Relaxed point defects in Sr5Ti2N6 (P-1)

Each is one defect in a periodic cell, named by the atoms that it adds and removes. Nearby atoms may have rearranged, and its site needn't be the most stable one. Unless it was free, the lattice is the bulk crystal's, which may come from another functional.

Ti in place of one N atom (N35Sr30Ti13, charge +1, atomic moments summing to 1.4 μB), loosely relaxed in r2SCAN:
78
Lattice="-1.2989 -5.3908 -8.3777 -8.2837 -3.4024 8.3747 -8.9993 8.7797 -0.0056" pbc="T T T"
N -3.866 -4.037 -6.887
N -9.251 3.231 -6.765
N -6.458 -2.463 -6.197
Ti -5.524 -4.161 -5.963
Ti -7.341 -0.739 -5.858
N -5.927 0.523 -5.457
Sr -9.754 1.404 -5.09
Sr -2.395 -3.802 -4.812
N -2.562 -1.106 -4.44
N -8.695 -1.028 -4.415
N -5.109 -4.513 -4.066
Sr -5.214 -1.661 -3.737
Sr -11.403 -1.649 -3.611
Sr -6.691 1.866 -3.366
Sr -13.055 1.806 -3.256
N -7.859 -5.943 -2.943
Ti -8.625 4.536 -2.911
Ti -6.423 -4.718 -2.582
Ti -2.089 -1.34 -2.556
Ti -8.226 -1.285 -2.501
N -10.251 5.59 -2.406
N -7.206 -2.931 -2.233
Ti -10.248 3.713 -1.654
N -3.715 -1.383 -1.602
N -7.257 0.113 -1.63
N -9.841 -1.494 -1.539
N -13.355 0.029 -1.494
N -8.38 3.337 -1.345
N -5.501 -5.469 -1.158
Sr -9.486 -4.024 -1.188
Sr -6.006 4.798 -1.214
Sr -15.859 1.186 -1.08
Sr -3.481 1.182 -1.081
Sr -3.659 -3.851 -1.048
Sr -9.635 0.945 -0.868
Sr -8.545 6.958 -0.351
Sr -5.829 -1.592 -0.343
Sr -11.929 -1.757 -0.249
Sr -10.034 -7.209 0.251
Sr -12.784 1.753 0.308
Sr -6.693 1.814 0.322
Sr -15.131 -1.238 1.049
Sr -6.378 -4.805 1.131
Sr -2.738 -1.266 1.086
N -7.015 5.341 1.085
Sr -12.455 -4.875 1.172
N -10.398 -3.356 1.168
Sr -8.931 -1.293 1.202
N -4.331 -3.279 1.265
N -14.963 1.443 1.389
Sr -9.185 3.997 1.428
N -5.328 -0.031 1.546
N -8.757 1.443 1.575
N -11.374 -0.111 1.656
N -8.618 -5.895 2.085
Ti -16.522 1.279 2.375
N -11.406 2.928 2.397
Ti -9.447 -4.17 2.543
Ti -10.381 1.247 2.533
Ti -12.264 4.719 2.622
N -8.007 -2.925 2.948
N -10.788 5.931 2.959
Sr -11.89 -1.988 3.334
Sr -5.698 -1.856 3.263
Sr -13.297 1.541 3.62
Sr -7.241 1.585 3.684
N -13.478 4.622 4.15
N -15.629 1.265 4.167
N -9.895 0.952 4.417
Sr -16.032 4.027 4.655
Sr -8.821 -1.488 5.056
N -12.677 -0.574 5.469
Ti -11.223 0.653 5.855
Ti -13.049 4.1 5.997
N -12.057 2.408 6.24
N -9.24 -3.478 6.658
N -14.71 3.925 6.868
N -10.239 -0.147 7.228

Ti in place of one N atom (N35Sr30Ti13, charge +3), loosely relaxed in r2SCAN:
78
Lattice="-1.2989 -5.3908 -8.3777 -8.2837 -3.4024 8.3747 -8.9993 8.7797 -0.0056" pbc="T T T"
N -8.163 0.117 -7.05
N -9.266 3.318 -6.703
N -3.75 -3.856 -6.546
N -6.527 -2.513 -6.219
Ti -5.545 -4.24 -6.03
Ti -7.293 -0.783 -5.691
N -5.747 0.344 -4.977
Sr -9.808 1.45 -5.035
Sr -2.023 -3.712 -4.679
N -8.756 -1.203 -4.453
N -5.723 -4.982 -4.245
N -8.121 4.703 -3.957
Sr -5.126 -2.241 -3.857
Sr -11.36 -1.564 -3.678
Sr -7.232 2.504 -3.414
Sr -12.942 1.919 -3.308
Ti -5.324 0.684 -3.103
N -10.588 2.906 -2.847
Ti -8.104 -1.268 -2.603
Ti -6.524 -4.84 -2.466
N -8.095 -5.926 -2.396
Ti -2.117 -1.261 -2.402
Ti -9.266 4.249 -2.393
N -7.177 -2.944 -2.302
N -6.816 0.152 -2.003
N -10.157 5.891 -1.912
N -13.273 -0.009 -1.676
N -9.677 -1.355 -1.596
N -1.235 0.011 -1.347
N -14.321 3.285 -1.192
Sr -9.454 -4.014 -1.147
N -8.16 3.41 -1.11
Sr -15.842 1.181 -0.967
Sr -9.739 1.236 -1.043
Sr -12.136 4.548 -0.994
Sr -6.068 4.863 -1.025
Sr -3.393 1.259 -0.753
Sr -5.53 -1.846 -0.52
Sr -11.842 -1.803 -0.436
Sr -8.539 7.083 -0.268
Sr -6.623 1.682 0.188
Sr -9.981 -7.028 0.338
Sr -12.845 1.579 0.283
Sr -8.831 -1.237 1.049
Sr -15.09 -1.213 1.129
N -4.961 -0.071 1.138
Sr -6.179 -4.813 1.219
N -10.396 -3.287 1.21
Sr -2.54 -1.234 1.2
N -13.117 5.521 1.165
Sr -12.437 -4.796 1.3
Sr -8.971 3.933 1.345
N -11.29 -0.101 1.366
N -14.84 1.342 1.648
N -8.66 1.365 1.576
N -8.451 -5.8 1.979
N -11.359 2.899 2.149
Ti -10.379 1.19 2.379
Ti -9.262 -4.077 2.488
Ti -16.542 1.33 2.453
Ti -12.179 4.673 2.543
N -7.864 -2.818 2.875
N -10.711 5.853 2.97
Sr -5.558 -1.879 3.194
Sr -11.589 -1.838 3.195
Sr -7.188 1.519 3.682
Sr -13.3 1.724 3.656
N -13.516 4.386 3.978
N -10.316 -4.425 4.085
N -10.326 0.521 4.237
Sr -16.244 3.851 4.718
Sr -8.85 -1.615 5.134
N -12.933 -0.882 5.593
Ti -11.411 0.551 5.841
Ti -13.092 4.098 5.893
N -12.172 2.347 6.081
N -14.722 3.984 6.872
N -10.379 0.003 7.272

Ti in place of one N atom (N35Sr30Ti13, charge +5, atomic moments summing to 1.1 μB), loosely relaxed in r2SCAN:
78
Lattice="-1.2989 -5.3908 -8.3777 -8.2837 -3.4024 8.3747 -8.9993 8.7797 -0.0056" pbc="T T T"
N -8.322 0.113 -7.212
Sr -4.25 -1.476 -6.915
N -9.255 3.432 -6.869
N -3.838 -3.996 -6.621
N -6.541 -2.509 -6.165
Ti -5.576 -4.231 -5.953
Ti -7.362 -0.707 -5.851
N -5.873 0.474 -5.434
Sr -9.718 1.538 -5.101
Sr -2.166 -3.822 -4.761
N -8.682 -0.994 -4.398
N -5.697 -5.075 -4.105
Sr -11.421 -1.532 -3.751
Sr -5.4 -1.525 -3.681
Sr -12.864 1.815 -3.472
Sr -6.808 1.973 -3.308
N -10.708 2.987 -2.897
Ti -2.088 -1.28 -2.567
Ti -6.626 -4.72 -2.508
Ti -8.318 -1.222 -2.494
Ti -9.229 4.191 -2.539
N -7.41 -3.017 -2.34
N -10.077 5.91 -2.08
N -8.249 -5.807 -1.863
N -3.775 -1.492 -1.79
Sr -9.954 -3.825 -1.712
N -7.194 0.034 -1.681
N -9.957 -1.313 -1.552
N -13.424 0.161 -1.578
N -8.158 3.352 -1.257
Sr -12.317 4.81 -1.229
Sr -9.722 1.306 -1.131
Sr -6.088 4.852 -1.137
Sr -3.629 1.197 -1.043
N -11.83 -5.286 -0.916
Sr -15.8 1.028 -0.866
N -5.839 -5.016 -0.728
Sr -5.783 -1.87 -0.39
Sr -12.069 -1.602 -0.351
Sr -8.571 7.09 -0.267
Ti -7.691 -4.945 -0.237
Sr -10.174 -7.069 0.163
Sr -6.676 1.693 0.213
Sr -12.788 1.73 0.373
Sr -2.667 -1.184 0.945
Sr -8.886 -1.088 0.959
N -13.04 5.509 1.119
Sr -15.066 -1.262 1.157
Sr -9.082 3.983 1.155
N -5.115 -0.078 1.3
N -8.346 -5.616 1.495
N -8.749 1.405 1.545
N -14.801 1.333 1.642
N -11.363 -0.161 1.659
Sr -14.837 4.013 1.927
N -11.352 2.903 2.226
Ti -16.537 1.38 2.315
Ti -9.188 -4.061 2.434
Ti -10.369 1.225 2.516
Ti -12.042 4.752 2.497
N -10.616 5.949 2.823
N -7.872 -2.858 2.962
Sr -5.493 -1.819 3.148
Sr -11.929 -1.853 3.476
Sr -7.233 1.753 3.542
N -10.496 -4.463 3.76
Sr -13.375 1.572 3.766
N -13.379 4.624 3.978
N -16.415 1.266 4.246
N -9.965 0.915 4.467
Sr -16.373 3.844 4.895
Sr -8.813 -1.515 5.048
N -12.813 -0.493 5.494
Ti -11.392 0.719 5.91
Ti -13.115 4.194 5.875
N -12.126 2.533 6.106
N -9.489 -3.28 6.707
N -14.771 3.984 6.787

Ti in place of one N atom (N35Sr30Ti13, charge -1), loosely relaxed in r2SCAN:
78
Lattice="-1.2989 -5.3908 -8.3777 -8.2837 -3.4024 8.3747 -8.9993 8.7797 -0.0056" pbc="T T T"
N -8.346 0.04 -7.185
N -9.388 3.311 -7.108
N -3.896 -4.047 -6.901
N -6.513 -2.49 -6.221
Ti -5.56 -4.181 -5.986
Ti -7.326 -0.743 -5.831
N -5.802 0.396 -5.512
Sr -9.661 1.555 -5.156
Sr -2.385 -3.758 -4.799
N -7.792 3.412 -4.659
N -2.584 -1.088 -4.457
N -8.573 -0.92 -4.307
N -5.192 -4.503 -4.075
Sr -5.184 -1.741 -3.729
Sr -11.412 -1.57 -3.577
Sr -6.629 1.664 -3.31
Sr -12.998 1.893 -3.245
Ti -8.375 4.425 -3.168
N -7.89 -5.929 -2.885
N -9.908 5.724 -2.687
Ti -2.027 -1.358 -2.584
Ti -6.437 -4.711 -2.538
Ti -8.228 -1.281 -2.403
N -7.235 -2.941 -2.18
Ti -10.013 3.977 -1.701
N -3.671 -1.442 -1.617
N -9.879 -1.47 -1.505
N -13.246 0.066 -1.536
N -7.278 0.061 -1.462
N -8.177 3.386 -1.485
Sr -9.54 -4.007 -1.228
N -5.484 -5.437 -1.123
Sr -3.472 1.158 -1.108
Sr -5.944 4.855 -1.092
Sr -15.841 1.191 -1.044
Sr -12.541 4.88 -0.997
Sr -9.687 1.057 -0.921
Sr -8.521 6.934 -0.424
Sr -5.768 -1.654 -0.311
Sr -11.952 -1.742 -0.221
Sr -10.093 -7.136 0.189
Sr -12.767 1.789 0.336
Sr -6.752 1.817 0.331
N -10.377 -3.387 1.134
Sr -2.654 -1.327 1.103
Sr -8.932 -1.247 1.141
Sr -12.478 -4.861 1.226
Sr -6.392 -4.799 1.213
Sr -15.112 -1.222 1.217
N -4.339 -3.276 1.315
N -14.979 1.486 1.407
Sr -9.286 4.082 1.481
N -5.387 -0.044 1.559
N -8.821 1.517 1.589
N -11.381 -0.12 1.686
N -8.65 -5.926 2.2
Ti -16.631 1.156 2.218
N -11.499 2.905 2.49
Ti -9.452 -4.161 2.55
Ti -10.423 1.271 2.58
Ti -12.309 4.719 2.697
N -8.03 -2.884 2.938
N -10.808 5.908 3.042
Sr -11.857 -2.008 3.338
Sr -5.7 -1.837 3.296
Sr -13.534 1.501 3.69
Sr -7.254 1.627 3.697
N -13.573 4.645 4.183
N -9.84 0.996 4.452
Sr -16.11 4.176 4.804
Sr -8.836 -1.44 5.019
N -12.649 -0.578 5.405
Ti -11.241 0.683 5.831
Ti -13.03 4.144 6.013
N -12.062 2.431 6.233
N -9.248 -3.41 6.572
N -14.617 4.009 6.975
N -10.311 -0.115 7.234

Ti in place of one N atom (N35Sr30Ti13, charge -3, atomic moments summing to 1.1 μB), loosely relaxed in r2SCAN:
78
Lattice="-1.2989 -5.3908 -8.3777 -8.2837 -3.4024 8.3747 -8.9993 8.7797 -0.0056" pbc="T T T"
N -8.376 0.12 -7.191
N -3.933 -3.993 -6.946
N -9.503 3.459 -6.636
N -6.502 -2.469 -6.138
Ti -5.521 -4.161 -5.947
Ti -7.416 -0.721 -5.79
N -6.134 0.54 -5.194
Sr -9.742 1.463 -5.046
Sr -2.358 -3.993 -4.808
N -8.819 -1.086 -4.436
N -2.624 -1.608 -4.173
N -4.913 -4.458 -4.095
N -7.91 4.547 -3.965
Sr -11.328 -1.612 -3.735
Sr -5.125 -1.601 -3.706
Sr -12.885 1.881 -3.386
Sr -6.814 2.013 -3.231
N -7.725 -5.905 -3.143
N -10.578 2.873 -2.891
Ti -6.27 -4.725 -2.709
Ti -8.176 -1.304 -2.57
Ti -9.145 4.121 -2.468
N -7.11 -2.937 -2.447
Ti -2.021 -1.404 -2.313
N -9.954 5.791 -1.802
N -13.073 0.012 -1.739
N -7.214 0.07 -1.651
N -9.753 -1.561 -1.568
N -3.653 -1.423 -1.435
N -14.252 3.196 -1.351
Sr -9.28 -4.065 -1.31
Sr -3.467 1.236 -1.269
Sr -12.259 4.749 -1.255
N -8.096 3.275 -1.182
Sr -6.03 4.89 -1.157
Sr -9.64 1.145 -1.089
Sr -15.935 1.319 -1.141
Sr -11.889 -1.879 -0.438
Sr -5.837 -1.779 -0.343
Sr -8.491 7.193 -0.206
Sr -10.121 -7.065 0.234
Sr -12.781 1.526 0.211
Sr -6.616 1.685 0.274
Sr -2.764 -1.21 1.026
Sr -14.89 3.785 0.965
Sr -12.479 -4.866 1.147
Sr -15.08 -1.326 1.107
Sr -8.98 -1.308 1.095
Sr -9.098 4.011 1.092
N -13.095 5.453 1.073
N -10.14 -3.777 1.185
N -11.264 -0.097 1.38
N -14.821 1.2 1.547
N -8.7 1.444 1.497
N -5.29 -0.122 1.616
Ti -8.386 -4.461 1.718
N -11.393 2.93 2.086
Ti -10.364 1.277 2.351
Ti -16.481 1.236 2.455
Ti -12.144 4.716 2.483
N -10.695 5.925 2.846
Ti -10.07 -3.667 3.189
Sr -5.803 -2.088 3.195
Sr -12.301 -1.397 3.249
N -8.178 -3.175 3.309
Sr -7.208 1.593 3.6
Sr -13.497 1.854 3.721
N -13.428 4.536 3.99
N -10.032 0.949 4.252
Sr -16.316 3.808 4.877
Sr -8.866 -1.388 5.088
N -12.83 -0.356 5.5
Ti -11.28 0.765 5.769
Ti -13.015 4.209 5.89
N -12.087 2.526 6.018
N -9.262 -3.329 6.711
N -14.653 4.062 6.888
N -10.277 -0.017 7.142

Ti in place of one N atom (N35Sr30Ti13, charge +2, atomic moments summing to 0.5 μB), loosely relaxed in r2SCAN:
78
Lattice="-1.2989 -5.3908 -8.3777 -8.2837 -3.4024 8.3747 -8.9993 8.7797 -0.0056" pbc="T T T"
N -3.878 -4.032 -6.896
N -9.248 3.251 -6.741
N -6.469 -2.472 -6.193
Ti -5.532 -4.164 -5.966
Ti -7.34 -0.75 -5.863
N -5.921 0.503 -5.458
Sr -9.738 1.382 -5.115
Sr -2.444 -3.809 -4.837
N -2.525 -1.149 -4.426
N -8.704 -1.034 -4.425
N -5.087 -4.522 -4.068
Sr -5.201 -1.678 -3.746
Sr -11.419 -1.67 -3.594
Sr -6.654 1.796 -3.35
Sr -13.044 1.8 -3.278
Ti -8.721 4.364 -3.069
N -7.849 -5.952 -2.948
Ti -6.416 -4.726 -2.587
Ti -2.07 -1.359 -2.545
Ti -8.23 -1.301 -2.509
N -7.202 -2.94 -2.25
N -10.192 5.548 -2.343
N -3.697 -1.4 -1.6
N -7.268 0.098 -1.626
N -9.84 -1.506 -1.541
N -13.329 0.045 -1.502
Ti -10.183 3.792 -1.489
N -8.329 3.324 -1.447
Sr -6.038 4.81 -1.257
Sr -9.474 -4.033 -1.162
N -5.498 -5.467 -1.147
Sr -3.675 -3.857 -1.051
Sr -15.859 1.2 -1.068
Sr -3.485 1.179 -1.09
Sr -9.636 0.926 -0.886
Sr -11.932 -1.763 -0.251
Sr -5.836 -1.594 -0.346
Sr -8.524 6.984 -0.319
Sr -10.05 -7.211 0.231
Sr -12.786 1.754 0.32
Sr -6.692 1.817 0.321
Sr -2.752 -1.256 1.086
Sr -15.112 -1.235 1.059
N -7.017 5.335 1.075
Sr -12.476 -4.87 1.156
Sr -6.364 -4.796 1.159
N -10.423 -3.345 1.186
Sr -8.935 -1.293 1.195
N -4.32 -3.279 1.26
N -14.946 1.417 1.443
N -5.331 -0.032 1.538
Sr -9.166 4.001 1.536
N -11.382 -0.109 1.639
N -8.771 1.456 1.554
N -8.627 -5.89 2.001
Ti -16.539 1.316 2.367
N -11.423 2.927 2.41
Ti -9.447 -4.176 2.528
Ti -10.394 1.245 2.52
Ti -12.26 4.725 2.623
N -8.006 -2.93 2.925
N -10.771 5.933 2.944
Sr -11.88 -1.99 3.32
Sr -5.703 -1.856 3.256
Sr -13.305 1.57 3.646
Sr -7.25 1.574 3.682
N -15.68 1.528 4.248
N -13.456 4.667 4.165
N -9.912 0.934 4.401
Sr -16.058 4.077 4.701
Sr -8.821 -1.483 5.048
N -12.69 -0.57 5.473
Ti -11.229 0.652 5.853
Ti -13.047 4.12 6.004
N -12.072 2.413 6.228
N -9.222 -3.495 6.645
N -14.71 3.947 6.886
N -10.238 -0.15 7.219

Ti in place of one N atom (N35Sr30Ti13, charge +4, atomic moments summing to 0.6 μB), loosely relaxed in r2SCAN:
78
Lattice="-1.2989 -5.3908 -8.3777 -8.2837 -3.4024 8.3747 -8.9993 8.7797 -0.0056" pbc="T T T"
N -8.141 0.126 -7.046
N -9.269 3.324 -6.71
N -3.747 -3.848 -6.544
N -6.531 -2.523 -6.216
Ti -5.544 -4.247 -6.034
Ti -7.295 -0.797 -5.685
Sr -9.805 1.458 -5.024
N -5.732 0.292 -4.95
Sr -2.021 -3.704 -4.68
N -8.759 -1.209 -4.453
N -5.734 -4.979 -4.247
N -8.164 4.687 -3.954
Sr -5.128 -2.302 -3.872
Sr -11.358 -1.559 -3.679
Sr -7.152 2.541 -3.425
Sr -12.932 1.921 -3.311
Ti -5.33 0.631 -3.087
N -10.606 2.906 -2.822
Ti -8.117 -1.28 -2.604
Ti -6.542 -4.852 -2.469
N -8.112 -5.931 -2.387
Ti -2.095 -1.268 -2.396
Ti -9.282 4.239 -2.384
N -7.174 -2.951 -2.304
N -6.849 0.168 -2.006
N -10.189 5.889 -1.888
N -13.281 -0.018 -1.68
N -9.684 -1.357 -1.598
N -1.232 0.01 -1.348
N -14.328 3.285 -1.197
Sr -9.456 -4.006 -1.132
N -8.153 3.411 -1.123
Sr -15.849 1.177 -0.973
Sr -9.725 1.233 -1.034
Sr -12.138 4.518 -0.954
Sr -6.073 4.869 -1.014
Sr -3.363 1.276 -0.739
Sr -5.569 -1.832 -0.496
Sr -11.845 -1.81 -0.449
Sr -8.544 7.08 -0.258
Sr -6.629 1.678 0.189
Sr -9.97 -7.008 0.323
Sr -12.854 1.569 0.268
Sr -8.831 -1.233 1.038
Sr -15.084 -1.2 1.104
N -4.948 -0.064 1.12
Sr -6.173 -4.807 1.225
N -10.402 -3.279 1.22
Sr -2.511 -1.217 1.217
N -13.104 5.547 1.154
Sr -12.433 -4.789 1.319
Sr -8.969 3.942 1.347
N -11.29 -0.097 1.351
N -8.662 1.365 1.577
N -14.84 1.34 1.666
N -8.456 -5.796 2.001
N -11.361 2.91 2.115
Ti -10.382 1.196 2.364
Ti -9.265 -4.065 2.488
Ti -16.549 1.331 2.454
Ti -12.169 4.686 2.533
N -7.85 -2.82 2.848
N -10.698 5.857 2.966
Sr -5.556 -1.879 3.171
Sr -11.603 -1.816 3.189
Sr -13.265 1.753 3.64
Sr -7.199 1.518 3.682
N -13.504 4.389 3.969
N -10.315 -4.373 4.111
N -10.341 0.524 4.225
Sr -16.23 3.849 4.706
Sr -8.861 -1.628 5.131
N -12.894 -0.943 5.592
Ti -11.407 0.548 5.838
Ti -13.103 4.095 5.891
N -12.193 2.335 6.079
N -14.734 3.979 6.869
N -10.375 0.021 7.273

Ti in place of one N atom (N35Sr30Ti13, charge +6, atomic moments summing to 0.5 μB), loosely relaxed in r2SCAN:
78
Lattice="-1.2989 -5.3908 -8.3777 -8.2837 -3.4024 8.3747 -8.9993 8.7797 -0.0056" pbc="T T T"
N -8.323 0.105 -7.208
Sr -4.272 -1.471 -6.912
N -9.256 3.428 -6.869
N -3.834 -3.985 -6.594
N -6.54 -2.513 -6.155
Ti -5.575 -4.229 -5.943
Ti -7.363 -0.71 -5.846
N -5.869 0.464 -5.429
Sr -9.716 1.529 -5.106
Sr -2.148 -3.826 -4.761
N -8.665 -1.001 -4.379
N -5.739 -5.077 -4.082
Sr -11.432 -1.524 -3.755
Sr -5.434 -1.514 -3.669
Sr -12.862 1.806 -3.476
Sr -6.823 1.963 -3.296
N -10.712 3.001 -2.904
Ti -2.079 -1.259 -2.581
Ti -6.65 -4.727 -2.492
Ti -8.336 -1.226 -2.471
Ti -9.224 4.195 -2.545
N -7.457 -3.043 -2.263
N -10.071 5.926 -2.112
N -8.272 -5.791 -1.776
Sr -10.004 -3.833 -1.755
N -3.768 -1.488 -1.817
N -9.977 -1.31 -1.552
N -7.216 0.024 -1.644
N -13.43 0.161 -1.577
N -8.169 3.356 -1.257
Sr -12.295 4.814 -1.249
Sr -9.736 1.324 -1.14
Sr -6.095 4.853 -1.145
Sr -3.628 1.193 -1.042
N -11.849 -5.284 -0.903
Sr -15.806 1.014 -0.841
N -5.916 -4.958 -0.679
Sr -5.756 -1.861 -0.382
Sr -12.078 -1.615 -0.354
Sr -8.57 7.083 -0.267
Ti -7.726 -4.866 -0.227
Sr -10.175 -7.059 0.163
Sr -6.668 1.716 0.215
Sr -12.762 1.695 0.386
Sr -8.867 -1.032 0.923
Sr -2.642 -1.178 0.954
N -13.023 5.501 1.102
Sr -15.061 -1.282 1.159
Sr -9.089 3.981 1.157
N -5.089 -0.07 1.289
N -8.317 -5.627 1.503
N -14.791 1.315 1.635
N -8.744 1.42 1.561
N -11.33 -0.191 1.655
Sr -14.807 3.98 1.931
N -11.359 2.884 2.242
Ti -16.521 1.357 2.318
Ti -9.159 -4.081 2.385
Ti -10.365 1.213 2.527
Ti -12.035 4.743 2.491
N -7.835 -2.858 2.797
N -10.615 5.942 2.822
Sr -5.465 -1.829 3.11
Sr -11.939 -1.844 3.499
Sr -7.229 1.761 3.536
N -10.437 -4.378 3.735
Sr -13.387 1.567 3.78
N -13.371 4.634 3.975
N -16.393 1.258 4.246
N -9.972 0.871 4.472
Sr -16.355 3.821 4.89
Sr -8.805 -1.538 5.014
N -12.835 -0.498 5.507
Ti -11.413 0.707 5.916
Ti -13.115 4.195 5.87
N -12.126 2.53 6.096
N -9.48 -3.266 6.697
N -14.775 3.986 6.779

Ti in place of one Sr atom (N36Sr29Ti13, charge +2), loosely relaxed in r2SCAN:
78
Lattice="-1.2989 -5.3908 -8.3777 -8.2837 -3.4024 8.3747 -8.9993 8.7797 -0.0056" pbc="T T T"
N -8.3 0.045 -7.304
N -9.188 3.347 -6.824
N -3.779 -3.973 -6.738
N -6.501 -2.494 -6.235
Ti -5.529 -4.186 -6.028
Ti -7.345 -0.731 -5.896
N -5.898 0.494 -5.478
Sr -9.74 1.416 -5.13
Sr -2.216 -3.82 -4.75
N -8.654 -1.026 -4.425
N -2.307 -1.21 -4.278
N -5.513 -4.802 -4.201
N -8.05 4.647 -3.952
Sr -5.263 -1.713 -3.771
Sr -11.308 -1.615 -3.694
Sr -6.762 1.942 -3.354
Sr -12.817 1.997 -3.301
N -10.437 2.667 -3.057
N -7.821 -5.956 -2.527
Ti -6.361 -4.68 -2.505
Ti -8.21 -1.272 -2.521
Ti -9.285 4.048 -2.486
Ti -2.118 -1.509 -2.364
N -7.229 -2.954 -2.299
N -7.149 0.072 -1.691
N -10.538 5.497 -1.654
N -3.861 -1.863 -1.621
N -9.824 -1.458 -1.553
N -13.399 0.155 -1.614
N -1.258 -0.117 -1.432
N -4.887 -5.027 -1.263
Sr -6.131 4.843 -1.314
Sr -9.493 -4.006 -1.161
N -8.176 3.295 -1.217
Sr -9.605 1.159 -1.128
Sr -3.519 1.223 -1.076
Ti -3.489 -3.652 -0.953
Sr -15.74 1.188 -0.939
Sr -11.947 -1.695 -0.34
Sr -5.919 -1.725 -0.337
Sr -8.505 7.066 -0.305
Sr -10.023 -7.088 0.291
Sr -6.676 1.742 0.263
Sr -12.715 1.836 0.319
N -12.885 5.336 0.873
Sr -2.651 -1.206 1.036
Sr -15.085 -1.241 1.08
Sr -8.995 -1.22 1.139
Sr -9.155 3.981 1.07
Sr -12.48 -4.836 1.203
Sr -6.16 -4.731 1.275
N -10.449 -3.311 1.26
N -5.121 -0.123 1.359
N -8.731 1.427 1.546
N -11.419 -0.054 1.622
N -14.847 1.548 1.582
N -8.508 -5.788 2.033
N -11.314 2.95 2.346
Ti -16.536 1.35 2.448
Ti -10.344 1.248 2.506
Ti -12.14 4.695 2.541
Ti -9.386 -4.108 2.564
N -10.785 5.945 2.934
N -7.94 -2.839 2.96
Sr -11.883 -1.913 3.313
Sr -5.633 -1.698 3.444
Sr -13.333 1.651 3.665
Sr -7.213 1.653 3.67
N -13.576 4.505 3.89
N -9.892 0.899 4.4
Sr -16.162 3.888 4.607
Sr -8.826 -1.546 5.169
N -12.717 -0.506 5.447
Ti -11.253 0.703 5.832
Ti -13.085 4.201 5.846
N -12.102 2.51 6.107
N -14.748 4.045 6.746
N -10.313 -0.103 7.242

Ti in place of one Sr atom (N36Sr29Ti13, charge +1, atomic moments summing to 0.6 μB), relaxed in r2SCAN:
78
Lattice="-1.2989 -5.3908 -8.3777 -8.2837 -3.4024 8.3747 -8.9993 8.7797 -0.0056" pbc="T T T"
N -8.323 0.036 -7.291
N -9.163 3.328 -6.86
N -3.795 -3.964 -6.674
N -6.521 -2.513 -6.211
Ti -5.546 -4.201 -5.995
Ti -7.361 -0.743 -5.891
N -5.896 0.466 -5.504
Sr -9.765 1.434 -5.191
Sr -2.243 -3.75 -4.632
N -8.675 -1.016 -4.42
N -5.56 -4.857 -4.169
Sr -5.238 -1.701 -3.742
Sr -11.331 -1.59 -3.698
Sr -6.704 1.925 -3.375
Sr -12.794 2.032 -3.321
N -10.401 2.819 -3.193
Ti -9.071 4.087 -2.643
N -7.897 -5.955 -2.499
Ti -6.448 -4.701 -2.493
Ti -8.225 -1.25 -2.52
Ti -2.067 -1.44 -2.425
N -7.264 -2.949 -2.298
N -9.821 5.904 -2.346
N -7.118 0.064 -1.706
N -3.742 -2.074 -1.631
N -13.348 0.164 -1.644
N -9.84 -1.396 -1.55
N -1.329 -0.032 -1.38
Sr -6.094 4.83 -1.281
Sr -9.541 -3.99 -1.216
Sr -9.651 1.253 -1.201
N -8.136 3.292 -1.236
N -5.097 -5.14 -1.141
Sr -3.52 1.267 -1.043
Sr -15.726 1.194 -0.946
Ti -12.717 4.93 -0.799
Sr -5.874 -1.721 -0.382
Sr -8.516 7.081 -0.377
Sr -11.941 -1.683 -0.325
Sr -6.686 1.722 0.261
Sr -10.024 -7.08 0.363
Sr -12.717 1.778 0.354
Sr -2.695 -1.21 1.016
N -13.106 5.359 0.977
Sr -15.106 -1.259 1.067
Sr -8.995 -1.204 1.116
Sr -9.177 3.957 1.051
N -10.387 -3.339 1.197
Sr -12.471 -4.822 1.271
Sr -6.287 -4.747 1.326
N -5.11 -0.126 1.344
N -8.752 1.439 1.544
N -14.87 1.556 1.529
N -11.416 -0.075 1.674
N -8.553 -5.84 2.271
N -11.335 2.935 2.378
Ti -10.351 1.247 2.54
Ti -16.498 1.283 2.456
Ti -9.425 -4.084 2.609
Ti -12.188 4.674 2.555
N -10.835 5.946 2.915
N -7.975 -2.837 3.003
Sr -11.889 -1.947 3.34
Sr -5.652 -1.753 3.428
Sr -13.374 1.6 3.679
Sr -7.239 1.649 3.681
N -13.572 4.485 3.927
N -10.768 -4.369 4.076
N -15.965 1.016 4.341
N -9.849 0.943 4.438
Sr -16.189 3.761 4.65
Sr -8.85 -1.558 5.192
N -12.671 -0.52 5.438
Ti -11.243 0.713 5.845
Ti -13.066 4.194 5.857
N -12.087 2.507 6.124
N -14.701 4.03 6.783
N -10.346 -0.071 7.29
